Relaxed structures: Pm-3m Sr3SnO(110) on Fd-3m TiW(110) [bcc (110)]

3 cells of Sr3SnO(110) on 4 of TiW(110), with [1-11] along [1-10]; the film is strained by +0.9% and +0.9% in the plane and −0.4% along its normal. The learned potential PET-MAD placed the film on the substrate, for up to three pairs of terminations. DFT then relaxed up to 6 Å on each side of the interface, with the rest of the substrate held and the rest of the film rigid, and the same atoms of each slab alone.

The interface (12 O, 12 Sn, 36 Sr, 48 Ti and 48 W atoms), relaxed in r2SCAN+rVV10:
156
Lattice="8.9677 0 0 0 12.6822 0 0 0 40.96" pbc="T T F"
Ti 2.243 3.147 6.759
Ti 6.727 3.147 6.759
Ti 0.001 4.777 6.761
Ti 4.485 4.777 6.761
Ti 2.243 9.488 6.759
Ti 6.727 9.488 6.759
Ti 0.001 11.118 6.761
Ti 4.485 11.118 6.761
W 2.243 0.003 6.94
W 6.727 0.003 6.94
W 0 1.574 6.945
W 4.484 1.574 6.945
W 2.243 6.344 6.94
W 6.727 6.344 6.94
W 0 7.915 6.945
W 4.484 7.915 6.945
Ti 2.241 1.586 9.042
Ti 6.725 1.586 9.042
W 4.483 3.178 9.002
W 8.966 3.178 9.002
W 2.242 4.745 9.002
W 6.726 4.745 9.002
Ti -0.001 6.337 9.044
Ti 4.483 6.337 9.044
Ti 2.241 7.927 9.042
Ti 6.725 7.927 9.042
W 4.483 9.519 9.002
W 8.966 9.519 9.002
W 2.242 11.087 9.002
W 6.726 11.087 9.002
Ti -0.001 12.678 9.044
Ti 4.483 12.678 9.044
W 2.242 0 11.263
W 6.726 0 11.263
W 0 1.585 11.263
W 4.484 1.585 11.263
Ti 2.242 3.171 11.263
Ti 6.726 3.171 11.263
Ti 0 4.756 11.263
Ti 4.484 4.756 11.263
W 2.242 6.341 11.263
W 6.726 6.341 11.263
W 0 7.926 11.263
W 4.484 7.926 11.263
Ti 2.242 9.512 11.263
Ti 6.726 9.512 11.263
Ti 0 11.097 11.263
Ti 4.484 11.097 11.263
Ti 2.243 1.575 13.478
Ti 6.725 1.55 13.476
W 4.491 3.172 13.463
W 8.965 3.166 13.473
W 2.243 4.784 13.47
W 6.733 4.776 13.486
Ti 4.505 6.378 13.489
Ti 8.947 6.374 13.508
Ti 2.242 7.921 13.536
Ti 6.726 7.937 13.531
W 0.001 9.493 13.496
W 4.478 9.497 13.501
W 2.242 11.078 13.488
W 6.717 11.088 13.486
Ti 0.016 12.664 13.489
Ti 4.468 12.663 13.511
W 2.244 0.016 15.718
W 6.71 0.004 15.714
W 0.004 1.597 15.67
W 4.49 1.578 15.684
Ti 2.254 3.154 15.664
Ti 6.742 3.161 15.656
Ti 0.006 4.805 15.694
Ti 4.519 4.786 15.663
W 2.26 6.342 15.73
Ti 6.708 9.488 15.721
Ti 4.467 11.081 15.745
Ti 8.941 11.066 15.683
W 6.746 6.343 15.773
W 4.494 7.926 15.78
W 8.955 7.906 15.795
Ti 2.223 9.515 15.777
W 4.534 3.201 17.715
W 0.03 3.2 17.773
W 2.263 4.701 17.765
W 6.658 11.075 17.849
Ti 8.923 12.633 17.765
Ti 6.752 1.631 17.948
W 4.443 9.588 17.913
W 8.919 9.618 17.871
W 2.233 11.165 17.887
Ti 4.445 0.023 17.973
Ti 2.244 1.666 18.042
W 6.769 4.627 17.951
Ti 4.592 6.229 18.002
Ti 2.305 7.825 17.996
Ti 6.704 8.014 18.011
Ti 8.938 6.238 18.162
Sn 1.789 9.512 20.173
Sn 6.866 6.172 20.37
Sr 3.781 4.287 20.665
Sr 7.246 9.531 20.737
Sr 0.738 12.632 20.771
Sr 8.725 3.291 21.04
Sr 5.875 12.62 21.371
Sr 4.201 7.873 21.548
O 7.801 1.334 22.137
O 2.809 5.93 22.095
O 5.372 10.125 22.201
Sn 3.09 1.607 22.346
Sr 0.821 7.044 22.334
Sr 3.402 11.011 23.516
Sr 6.265 2.531 23.843
Sr 0.218 0.713 24.064
Sr 3.044 4.791 24.117
Sr 6.393 9.361 24.183
O 4.885 3.747 25.642
Sr 6.509 5.883 25.637
Sn 3.456 7.994 25.578
Sr 3.384 1.503 25.719
Sn 0.27 3.716 25.746
O 1.844 12.137 25.725
O 7.807 8.051 25.824
Sr 0.526 9.953 25.76
Sn 6.341 12.258 25.779
Sr 0.408 0.55 27.503
Sr 6.387 2.664 27.503
Sr 3.398 4.777 27.503
Sr 0.408 6.891 27.503
Sr 6.387 9.005 27.503
Sr 3.398 11.118 27.503
Sn 3.343 1.645 29.308
O 7.877 1.612 29.294
Sr 0.449 3.695 29.29
O 1.899 5.84 29.294
Sn 6.332 5.873 29.308
Sr 3.438 7.923 29.29
Sn 0.354 10.1 29.308
O 4.888 10.067 29.294
Sr 6.427 12.15 29.29
Sr 6.27 2.75 30.93
Sr 0.291 6.977 30.93
Sr 3.281 11.205 30.93
Sr 0.304 0.627 31.346
Sr 3.293 4.855 31.346
Sr 6.282 9.082 31.346
Sn 0.31 3.792 32.817
Sn 3.299 8.02 32.817
Sn 6.289 12.247 32.817
O 5.08 3.585 32.911
O 8.07 7.813 32.911
O 2.091 12.04 32.911
Sr 3.302 1.679 32.975
Sr 6.292 5.906 32.975
Sr 0.313 10.133 32.975
Sr 6.711 2.435 34.33
Sr 0.732 6.662 34.33
Sr 3.722 10.89 34.33

The strained slab of Pm-3m Sr3SnO(110) alone (12 O, 12 Sn and 36 Sr atoms), relaxed in r2SCAN+rVV10:
60
Lattice="8.9677 0 0 0 12.6822 0 0 0 26.88" pbc="T T F"
Sr 0.733 0.373 6.614
Sr 3.72 4.601 6.614
Sr 6.709 8.828 6.614
O 8.085 1.511 8.049
Sr 0.317 3.837 8.005
O 2.105 5.739 8.05
Sr 3.307 8.065 8.006
Sr 6.297 12.294 8.005
O 5.094 9.967 8.05
Sn 3.293 1.732 8.154
Sn 6.282 5.96 8.155
Sn 0.304 10.187 8.154
Sr 6.293 2.781 9.614
Sr 0.316 7.007 9.611
Sr 3.306 11.235 9.61
Sr 0.298 0.68 10.011
Sr 3.286 4.907 10.011
Sr 6.276 9.135 10.011
Sn 0.355 3.81 11.63
Sn 3.344 8.037 11.63
Sn 6.334 12.265 11.63
Sr 3.435 1.631 11.652
O 4.902 3.765 11.656
Sr 6.424 5.86 11.652
O 7.89 7.993 11.656
Sr 0.446 10.086 11.652
O 1.912 12.22 11.656
Sr 0.425 0.589 13.441
Sr 6.403 2.703 13.441
Sr 3.414 4.816 13.441
Sr 0.425 6.93 13.441
Sr 6.403 9.044 13.441
Sr 3.414 11.158 13.441
Sn 3.36 1.685 15.247
O 7.894 1.651 15.232
Sr 0.465 3.734 15.228
O 1.915 5.879 15.232
Sn 6.349 5.912 15.247
Sr 3.454 7.962 15.228
Sn 0.37 10.139 15.247
O 4.904 10.106 15.232
Sr 6.444 12.189 15.228
Sr 6.286 2.789 16.869
Sr 0.308 7.017 16.869
Sr 3.297 11.244 16.869
Sr 0.32 0.667 17.285
Sr 3.309 4.894 17.285
Sr 6.298 9.121 17.285
O 5.097 3.624 18.85
Sn 0.327 3.832 18.756
O 8.086 7.852 18.85
Sn 3.316 8.059 18.756
O 2.108 12.079 18.85
Sn 6.305 12.286 18.756
Sr 3.319 1.718 18.914
Sr 6.308 5.945 18.914
Sr 0.329 10.173 18.914
Sr 6.727 2.474 20.269
Sr 0.749 6.702 20.269
Sr 3.738 10.929 20.269
